Relaxed surfaces of YMgO (Cmce)

Miller indices refer to the conventional cell with roughly a = 15.9 Å, b = 5.7 Å, c = 5.7 Å. A slab's termination, or an adsorbate's site, needn't be the most stable one. Unless it was free, the lattice is the bulk crystal's, which may come from another functional.

A (512) slab (24 Mg, 24 O and 24 Y atoms), relaxed in r2SCAN:
72
Lattice="10.1269 0 0 0.0185 12.6042 0 0 0 27.1453" pbc="T T F"
O 9.547 1.669 7.695
Y 0.596 3.386 8.019
Mg 4.037 3.223 8.248
Mg 3.548 6.201 8.237
Mg 3.968 9.563 8.336
Mg 3.822 0.178 8.417
Y 7.584 2.44 8.512
O 8.879 4.188 8.559
O 8.74 10.69 8.686
Y 9.923 12.483 8.863
Y 6.786 11.297 9.534
O 7.948 0.581 9.634
O 7.986 7.057 9.622
Y 9.141 8.847 9.759
Mg 2.36 1.844 10.442
Mg 2.353 8.01 10.377
Y 8.447 5.13 10.484
Y 6.024 7.563 10.451
Mg 2.404 10.989 10.457
O 7.27 3.125 10.565
Mg 2.188 4.991 10.603
O 7.217 9.455 10.646
Y 5.317 3.761 11.419
O 6.471 5.658 11.523
O 6.522 11.95 11.649
Y 7.693 1.251 11.754
Mg 0.818 0.242 12.381
Mg 0.631 3.285 12.471
Mg 0.639 6.828 12.48
Y 4.547 12.574 12.476
O 5.719 1.871 12.563
O 5.733 8.171 12.596
Mg 0.583 9.911 12.629
Y 6.942 10.054 12.77
O 4.964 4.396 13.535
Y 3.762 8.81 13.475
O 4.973 10.682 13.61
Y 6.175 6.268 13.67
Y 2.995 5.024 14.375
Mg 9.354 5.167 14.516
O 4.204 6.907 14.549
O 4.2 0.602 14.582
Y 5.39 2.504 14.669
Mg 9.298 8.249 14.665
Mg 9.306 11.793 14.675
Mg 9.101 2.231 14.764
Y 2.225 1.222 15.391
O 3.415 3.128 15.497
O 3.466 9.42 15.623
Y 4.62 11.317 15.726
O 2.72 5.623 16.499
Mg 7.749 10.087 16.542
O 2.667 11.953 16.581
Mg 7.559 0.629 16.704
Mg 7.533 4.088 16.688
Y 3.913 7.515 16.694
Y 1.49 9.948 16.661
Mg 7.584 7.068 16.769
Y 0.796 6.231 17.387
O 1.971 1.892 17.511
O 1.951 8.021 17.523
Y 3.151 3.781 17.611
Y 0.014 2.595 18.282
O 1.197 4.388 18.46
Y 2.335 0.034 18.633
O 1.058 10.889 18.586
Mg 6.096 2.295 18.728
Mg 5.969 5.515 18.809
Mg 6.389 8.877 18.909
Mg 5.9 11.855 18.897
Y 9.34 11.692 19.126
O 0.372 0.805 19.451

A (512) slab (36 Mg, 36 O and 36 Y atoms), relaxed in r2SCAN:
108
Lattice="10.1269 0 0 0.0185 12.6042 0 0 0 33.0688" pbc="T T F"
O 9.523 1.69 7.718
Y 0.571 3.406 8.042
Mg 3.586 6.301 8.104
Mg 4.048 3.333 8.208
Mg 3.989 9.617 8.205
Mg 3.872 0.254 8.275
Y 7.558 2.464 8.535
O 8.857 4.206 8.594
O 8.695 10.713 8.698
Y 9.889 12.497 8.877
Y 6.744 11.33 9.544
O 7.939 7.067 9.641
O 7.921 0.602 9.656
Y 9.081 8.864 9.765
Mg 2.362 8.107 10.246
Mg 2.444 1.858 10.35
Mg 2.482 11.061 10.359
Mg 2.277 5.069 10.505
Y 8.402 5.147 10.516
Y 5.969 7.568 10.45
O 7.234 3.141 10.589
O 7.152 9.473 10.64
Y 5.287 3.764 11.467
O 6.417 5.672 11.543
O 6.484 11.976 11.662
Y 7.67 1.268 11.778
Mg 0.877 0.309 12.286
Mg 0.704 3.314 12.338
Mg 0.727 6.88 12.358
Y 4.505 0.004 12.513
Mg 0.595 9.987 12.523
O 5.708 1.892 12.621
O 5.679 8.183 12.589
Y 6.891 10.067 12.772
Y 3.71 8.821 13.431
O 4.919 4.403 13.583
O 4.926 10.696 13.613
Y 6.113 6.29 13.686
Mg 9.371 5.219 14.253
Y 2.935 5.022 14.405
O 4.127 6.916 14.539
Mg 9.29 8.236 14.489
Mg 9.317 11.921 14.465
O 4.18 0.617 14.62
Mg 9.136 2.364 14.697
Y 5.358 2.528 14.739
Y 2.184 1.229 15.41
O 3.358 3.134 15.538
O 3.386 9.43 15.561
Y 4.603 11.311 15.736
Y 1.412 10.059 16.401
Mg 7.855 10.216 16.365
Mg 7.672 4.371 16.51
O 2.6 5.645 16.524
O 2.618 11.943 16.545
Mg 7.654 0.613 16.558
Mg 7.489 7.371 16.704
Y 3.806 7.529 16.667
Y 0.615 6.277 17.333
O 1.842 1.85 17.531
O 1.832 8.157 17.508
Y 3.016 3.755 17.658
Y 9.968 2.455 18.329
Mg 6.19 2.62 18.372
O 1.019 4.367 18.449
O 1.09 10.672 18.53
Mg 6.028 5.666 18.604
Mg 6.055 9.351 18.58
Y 2.282 12.566 18.664
Mg 5.973 12.369 18.816
Y 9.232 11.298 19.383
O 0.28 0.58 19.486
O 0.292 6.892 19.456
Y 1.507 8.766 19.637
Y 8.454 7.521 20.297
O 9.619 3.092 20.447
Mg 4.623 7.601 20.546
O 9.665 9.405 20.479
Y 0.695 4.98 20.556
Mg 4.495 1.669 20.731
Mg 4.49 10.708 20.711
Mg 4.323 4.675 20.783
Y 7.657 3.715 21.291
O 8.861 5.611 21.407
O 8.928 11.915 21.526
Y 10.04 1.219 21.602
O 8.193 8.115 22.429
O 8.092 1.843 22.479
Y 9.375 10.02 22.619
Y 6.943 12.441 22.552
Mg 2.94 12.519 22.563
Mg 2.755 3.126 22.719
Mg 2.736 6.527 22.709
Mg 2.856 9.481 22.823
Y 6.263 8.724 23.303
O 7.405 4.381 23.413
O 7.406 10.52 23.428
Y 8.601 6.258 23.525
Y 5.455 5.091 24.192
O 6.649 6.875 24.371
O 6.469 0.778 24.475
Y 7.768 2.52 24.534
Mg 1.327 4.73 24.794
Mg 1.151 1.65 24.861
Mg 1.229 7.971 24.863
Y 4.628 1.578 25.026
Mg 1.632 11.287 24.964
O 5.803 3.294 25.351

A (801) slab (24 Mg, 24 O and 24 Y atoms), relaxed in r2SCAN:
72
Lattice="5.6335 0 0 -2.8167 23.9472 0 0 0 26.5824" pbc="T T F"
Y 2.776 22.995 7.749
Mg 0.511 7.72 8.12
Mg 3.428 9.256 8.054
Mg 0.748 10.785 8.197
O -1.532 21.382 8.266
O 1.426 21.392 8.252
Y 2.809 1.716 8.629
Y 2.751 19.921 8.921
Mg 3.589 12.065 8.985
O 1.382 0.116 9.06
O 4.203 0.107 9.083
Y 0.04 4.528 9.56
Y -0.049 22.273 9.577
Mg 0.77 13.439 9.765
O 1.415 2.808 9.934
O 4.234 2.814 9.898
Mg 3.702 14.91 10.016
Mg 1.169 16.582 10.143
Y -0.01 1.133 10.525
Y 2.817 7.121 10.526
O 4.234 5.426 10.933
O 1.43 5.405 10.99
Mg -1.633 17.626 11.031
Y -0.002 9.747 11.403
Y 2.843 3.739 11.461
Mg 0.957 19.199 11.688
O 4.228 8.084 11.949
O 1.409 8.077 11.959
Mg -1.713 20.421 12.089
Y 2.817 12.387 12.335
Y -0.002 6.409 12.421
Mg 1.598 22.07 12.596
O 1.41 10.722 12.849
O 4.224 10.722 12.848
Mg -1.21 23.218 13.016
Y -0.006 15.084 13.159
Y 2.823 9.055 13.423
Mg 4.027 0.921 13.566
O -1.407 13.417 13.735
O 1.407 13.417 13.733
Mg 1.219 2.069 13.986
Y -0.001 11.752 14.248
Y 2.819 17.73 14.161
Mg 4.529 3.718 14.494
O -1.411 16.055 14.633
O 1.407 16.062 14.623
Mg 1.86 4.941 14.895
Y -0.026 20.4 15.122
Y 2.819 14.392 15.18
Mg 4.45 6.513 15.552
O -1.417 18.713 15.649
O 1.387 18.734 15.592
Y 0 17.019 16.057
Y 2.827 23.006 16.057
Mg 1.648 7.557 16.439
Mg -0.885 9.229 16.567
O 1.401 21.331 16.649
O -1.417 21.325 16.685
Mg 2.046 10.701 16.817
Y 2.866 1.866 17.005
Y 2.777 19.611 17.022
O 1.43 0.084 17.5
O 4.251 0.076 17.523
Mg -0.772 12.074 17.598
Y 0.066 4.218 17.661
Y 0.008 22.423 17.954
O 1.39 2.747 18.331
O 4.348 2.757 18.317
Mg 2.069 13.354 18.385
Mg -0.611 14.883 18.528
Mg 2.305 16.419 18.462
Y 0.04 1.144 18.833

A (801) slab (36 Mg, 36 O and 36 Y atoms), relaxed in r2SCAN:
108
Lattice="5.6335 0 0 -2.8167 23.9472 0 0 0 32.187" pbc="T T F"
Y 2.645 23.039 7.704
Mg 3.419 9.084 7.919
Mg 0.522 7.589 8.044
Mg 0.709 10.624 8.088
O -1.674 21.422 8.232
O 1.29 21.439 8.213
Y 2.704 1.788 8.623
Y 2.605 19.978 8.924
O 1.263 0.177 8.995
O 4.084 0.162 9.039
Mg 3.53 11.865 8.96
Y -0.187 22.334 9.52
Y -0.034 4.565 9.633
Mg 0.714 13.27 9.662
Mg 3.65 14.773 9.83
O 4.14 2.853 9.917
O 1.329 2.837 9.975
Mg 1.001 16.387 9.955
Y -0.114 1.153 10.497
Y 2.778 7.131 10.551
Mg -1.844 17.464 10.95
O 4.179 5.446 11.03
O 1.372 5.435 11.063
Y -0.018 9.798 11.377
Y 2.769 3.752 11.51
Mg 0.904 18.891 11.649
O 1.376 8.126 11.947
O 4.206 8.132 11.934
Mg -1.674 20.25 12.005
Y 2.829 12.463 12.304
Mg 1.515 21.819 12.38
Y -0.037 6.469 12.499
O 1.406 10.802 12.797
O 4.229 10.796 12.812
Mg -1.347 23.022 12.873
Y 0.017 15.167 13.182
Y 2.802 9.145 13.369
Mg 3.892 0.683 13.47
O -1.387 13.484 13.695
O 1.42 13.482 13.704
Mg 1.115 1.785 13.874
Y 0.012 11.814 14.236
Y 2.841 17.776 14.227
Mg 4.465 3.461 14.494
O -1.379 16.1 14.672
O 1.424 16.103 14.665
Mg 1.645 4.491 14.886
Y 0 20.391 15.108
Y 2.836 14.438 15.165
Mg 3.919 6.21 15.48
O -1.394 18.735 15.668
O 1.416 18.738 15.657
Mg 1.111 7.22 15.823
Y 2.797 23.075 16.049
Y 0.019 17.061 16.138
Mg 4.522 8.969 16.364
O -1.423 21.401 16.519
O 1.401 21.398 16.53
Mg 1.714 9.979 16.707
Y 2.798 1.75 17.022
Y 2.817 19.745 17.079
Mg 3.989 11.697 17.301
O 1.379 0.089 17.515
O 4.21 0.086 17.522
Mg 1.169 12.727 17.693
Y -0.012 4.375 17.951
Y -0.024 22.359 17.96
Mg -1.115 14.404 18.313
O 1.387 2.705 18.492
O 4.213 2.707 18.483
Mg 1.741 15.506 18.717
Y 2.832 7.044 18.818
Y -0.017 1.022 19.005
Mg -1.47 17.114 19.314
O 1.405 5.392 19.375
O 4.228 5.386 19.39
Y 0.037 9.72 19.688
Mg 1.301 18.316 19.807
Y 2.805 3.726 19.883
O 4.257 8.062 20.24
Mg -1.143 19.885 20.182
O 1.427 8.056 20.253
Mg 1.912 21.245 20.538
Y 2.865 12.437 20.677
Y 0.018 6.39 20.81
O 4.261 10.754 21.124
O 1.455 10.743 21.158
Mg -0.973 22.672 21.237
Y 2.855 9.057 21.636
Y 0.114 15.036 21.69
O -1.329 13.352 22.212
Mg 1.815 23.749 22.232
O 1.494 13.336 22.27
Mg 1.983 1.416 22.357
Mg 4.92 2.919 22.525
Y 0.034 11.624 22.554
Y 3.004 17.802 22.667
O 1.549 16.027 23.148
Mg 2.104 4.324 23.227
O -1.263 16.012 23.192
Y 0.212 20.158 23.263
Y 2.929 14.4 23.564
O -1.142 18.714 23.955
O 1.527 18.697 23.974
Mg 4.924 5.564 24.099
Mg -0.522 8.6 24.143
Mg 2.214 7.105 24.268
Y 0.172 17.097 24.483

A (712) slab (28 Mg, 28 O and 28 Y atoms), relaxed in r2SCAN:
84
Lattice="12.6042 0 0 5.0209 11.8666 0 0 0 27.0967" pbc="T T F"
O 12.164 1.109 7.766
Mg 7.151 6.461 8.106
Mg 13.265 6.634 8.216
Mg 4.1 6.86 8.205
Y 10.479 2.253 8.339
Mg 10.149 6.199 8.264
Y 16.387 10.932 8.254
O 3.156 0.044 8.5
O 9.646 0.341 8.517
Y 1.4 1.232 8.911
Y 7.548 9.858 9.036
O 5.683 11.029 9.336
O 11.818 11.104 9.37
Y 4.975 0.307 9.679
Mg 5.269 4.228 9.699
Mg 2.339 4.699 9.786
Y 11.345 9.036 9.886
Mg 8.349 4.478 9.957
Mg 11.968 4.629 10.123
O 9.397 10.101 10.176
O 15.727 10.265 10.207
Y 13.722 11.47 10.354
Y 15.081 8.183 10.743
O 6.904 9.248 11.042
O 13.209 9.33 11.036
Y 5.028 10.433 11.416
Y 6.28 7.144 11.493
Mg 3.307 2.602 11.624
Mg 6.838 2.519 11.717
Mg 9.862 2.667 11.702
Mg 12.748 2.314 11.867
O 4.402 8.351 11.876
O 10.706 8.379 11.913
Y 8.795 9.495 12.245
Y 10.099 6.282 12.388
O 8.175 7.401 12.675
O 14.485 7.486 12.767
Y 12.596 8.648 13.078
Y 13.857 5.376 13.172
Mg 4.888 0.739 13.363
Mg 1.902 0.617 13.476
O 5.669 6.472 13.51
Mg 10.732 0.546 13.621
O 11.985 6.557 13.587
Mg 7.746 0.423 13.734
Y 3.798 7.653 13.925
Y 5.058 4.381 14.019
O 3.17 5.543 14.329
O 9.48 5.629 14.422
Y 7.556 6.748 14.708
Y 8.86 3.534 14.852
O 6.948 4.65 15.184
O 13.252 4.678 15.221
Mg 4.907 10.715 15.23
Mg 7.793 10.362 15.395
Mg 10.817 10.51 15.38
Mg 14.348 10.427 15.473
Y 11.375 5.885 15.604
Y 12.627 2.596 15.681
O 4.446 3.699 16.061
O 10.751 3.781 16.055
Y 2.574 4.846 16.353
Y 3.933 1.56 16.743
O 1.928 2.765 16.89
O 8.258 2.928 16.921
Mg 5.687 8.4 16.974
Mg 9.306 8.552 17.14
Y 6.31 3.993 17.211
Mg 15.316 8.33 17.311
Y 7.659 0.855 17.418
Mg 12.386 8.801 17.398
O 5.837 1.925 17.727
O 11.972 2 17.76
Y 10.107 3.171 18.06
Y 16.255 11.797 18.185
O 2.988 0.821 18.58
O 9.478 1.118 18.597
Y 1.268 2.098 18.843
Mg 7.506 6.831 18.832
Y 7.175 10.776 18.758
Mg 13.555 6.169 18.892
Mg 4.39 6.395 18.881
Mg 10.504 6.568 18.991
O 0.47 0.054 19.331

A (710) slab (20 Mg, 20 O and 20 Y atoms), relaxed in r2SCAN with the first 24 atoms held:
60
Lattice="5.6501 0 0 0 21.2476 0 0 0 25.6065" pbc="T T F"
Mg 4.666 9.139 10.843
Y 0 17.112 10.799
O 1.413 18.805 11.228
O 4.238 18.8 11.23
Mg 0.985 7.217 11.615
Y 0 20.493 11.658
Y 2.825 14.498 11.849
Mg 3.81 6.526 11.892
O 1.413 16.191 12.277
O 4.238 16.186 12.279
Mg 1.84 4.604 12.664
Y 2.825 17.879 12.708
Mg 4.666 3.912 12.942
Y 0 11.884 12.898
O 1.413 13.577 13.327
O 4.238 13.572 13.329
Mg 0.985 1.99 13.714
Y 0 15.265 13.758
Y 2.825 9.271 13.948
Mg 3.81 1.298 13.992
O 1.413 10.963 14.377
O 4.238 10.958 14.379
Y 2.825 12.651 14.807
Mg 1.84 20.624 14.764
Y 2.778 3.776 7.744
Mg 5.161 17.906 7.691
O 1.441 5.407 8.187
O 4.112 5.404 8.197
Mg 2.276 16.241 8.39
Mg 4.929 14.699 8.496
Y 5.599 1.067 8.73
Y 2.778 6.906 8.791
Mg 1.899 13.125 8.849
O 1.365 2.738 9.07
O 4.196 2.737 9.073
Y 5.606 4.544 9.52
Mg 4.659 11.847 9.553
Y 2.82 19.628 9.739
O 1.393 0.119 10.085
O 4.201 0.135 10.136
Mg 1.921 10.279 10.352
Y 2.785 1.82 10.601
Y 5.61 6.696 15.006
Mg 4.746 19.484 15.255
O 1.376 8.38 15.47
O 4.218 8.397 15.521
Y 5.645 10.135 15.867
Y 2.781 3.972 16.086
Mg 1.834 17.916 16.054
O 1.371 5.779 16.534
O 4.19 5.778 16.537
Y 5.603 1.61 16.816
Mg 4.724 16.638 16.757
Y 2.774 7.449 16.877
Mg 2.104 15.064 17.11
Mg 5.101 13.522 17.216
O 1.287 3.112 17.41
O 4.266 3.108 17.419
Y 5.603 4.74 17.863
Mg 2.336 11.857 17.915

A (621) slab (24 Mg, 24 O and 24 Y atoms), relaxed in r2SCAN with the first 27 atoms held:
72
Lattice="11.5803 0 0 -4.1108 11.9386 0 0 0 26.2378" pbc="T T F"
Mg -1.508 7.563 11.191
O 5.036 5.066 11.296
O 2.981 11.035 11.296
Y 4.714 9.629 11.549
Y 1.252 9.766 11.951
O 5.04 2.391 12.204
O 2.985 8.36 12.204
Mg 7.473 11.833 12.309
Y 6.769 0.986 12.461
Mg 9.529 5.053 12.585
Mg 8.017 8.994 12.738
Y 3.307 1.123 12.863
Mg 10.073 2.215 13.014
O 2.981 5.687 13.119
O 0.926 11.657 13.119
Y 4.714 4.281 13.372
Y 1.252 4.418 13.774
O 2.985 3.012 14.027
O 0.929 8.982 14.027
Mg 7.473 6.485 14.132
Y 2.658 7.577 14.283
Mg 5.418 11.644 14.408
Mg 8.017 3.646 14.561
Y -0.804 7.714 14.686
Mg 5.962 8.806 14.837
O 2.981 0.339 14.942
O 0.926 6.309 14.942
O 7.022 9.906 7.762
Y -2.895 8.676 8.237
Y 5.392 8.528 8.372
Mg 0.099 10.489 8.48
O 9.053 1.102 8.616
O 7.136 7.295 8.571
Mg 2.225 4.149 8.787
Mg 0.813 7.666 8.888
Y 6.646 11.727 8.906
Mg 2.741 1.068 8.994
Y 3.227 11.799 9.257
O 4.931 10.385 9.443
O 7.106 4.288 9.539
Y 8.755 2.932 9.781
Y 5.325 3.188 10.155
O 5.036 7.724 10.349
O 7.009 1.704 10.373
Mg -0.055 5.2 10.398
Y 6.842 6.229 10.475
Mg -1.981 10.588 10.727
Mg 0.694 2.392 10.787
Y 3.31 6.459 11.056
Y 0.587 10.873 15.198
O 0.969 3.684 15.838
Y -2.93 11.089 15.777
O -1.131 9.604 15.881
Mg 7.512 1.078 16.066
Y 2.655 2.231 16.087
Mg 5.306 6.217 16.219
Y -0.751 2.445 16.465
Mg 3.953 10.122 16.572
O 0.892 1.089 16.691
Mg 5.981 3.436 16.662
O -1.08 6.921 16.761
Y 0.654 5.525 17.003
Y 8.818 5.584 17.334
O -1.068 4.276 17.61
O -3.264 9.997 17.66
Y -1.496 8.769 17.88
Mg 3.33 7.551 18.037
Mg 5.207 0.941 18.107
Y 6.797 8.625 18.065
Mg 3.831 4.586 18.332
O 8.435 7.375 18.509
Mg 1.672 9.912 18.498

A (801) slab (24 Mg, 24 O and 24 Y atoms), relaxed in r2SCAN with the first 35 atoms held:
72
Lattice="5.6335 0 0 -2.8167 23.9472 0 0 0 29.0226" pbc="T T F"
O 1.411 8.022 11.89
O 4.228 8.022 11.89
Mg 1.781 20.4 12.032
Y 2.817 12.362 12.32
Y 0 6.349 12.394
Mg -1.781 22.258 12.683
O 1.406 10.689 12.824
O 4.223 10.689 12.824
Mg 1.036 23.066 12.966
Y 2.817 9.015 13.328
Y 0 15.028 13.255
Mg 1.781 0.977 13.617
O -1.406 13.355 13.758
O 1.411 13.355 13.758
Mg 4.598 1.785 13.9
Y 2.817 17.694 14.189
Y 0 11.681 14.262
Mg 1.036 3.643 14.551
O -1.411 16.021 14.692
O 1.406 16.021 14.692
Mg 3.852 4.451 14.834
Y 0 20.36 15.123
Y 2.817 14.348 15.196
Mg 1.781 6.309 15.485
O -1.406 18.687 15.626
O 1.411 18.687 15.626
Mg 4.598 7.117 15.768
Y 0 17.014 16.13
Y 2.817 23.026 16.057
Mg 1.036 8.976 16.419
O -1.411 21.353 16.561
O 1.406 21.353 16.561
Mg 3.852 9.783 16.702
Y 2.817 1.745 16.991
Y 2.817 19.68 17.064
Y 2.823 22.859 7.792
O -1.473 21.251 8.292
O 1.488 21.254 8.295
Y 2.819 1.602 8.695
Y 2.822 19.781 8.968
O -1.409 23.937 9.101
O 1.412 23.937 9.1
Y 0.001 4.307 9.581
Y 0.005 22.143 9.611
O 1.41 2.676 10.012
O 4.228 2.677 10.015
Y 2.817 7.009 10.51
Y 0.003 0.969 10.591
Mg -1.928 16.454 10.832
O 1.412 5.363 10.898
O 4.22 5.364 10.898
Mg 0.973 17.497 10.904
Y 2.817 3.658 11.515
Y 0.001 9.673 11.453
Mg -1.031 19.404 11.78
Mg 1.723 11.652 17.292
O 1.407 0.025 17.507
O 4.222 0.026 17.505
Y -0.004 4.172 17.663
Mg -1.031 12.792 17.697
Y 0 22.323 18.009
O 1.332 2.714 18.26
O 4.283 2.726 18.267
Mg 1.825 14.258 18.535
Y -0.013 1.097 18.863
Mg -0.943 15.523 19.082
Mg 2.065 17.094 19.23
Mg -0.631 18.542 19.5
Mg 2.185 19.868 20.417
Mg 2.489 0.004 21.208
Mg -0.587 20.98 21.286
Mg 2.434 22.686 21.29
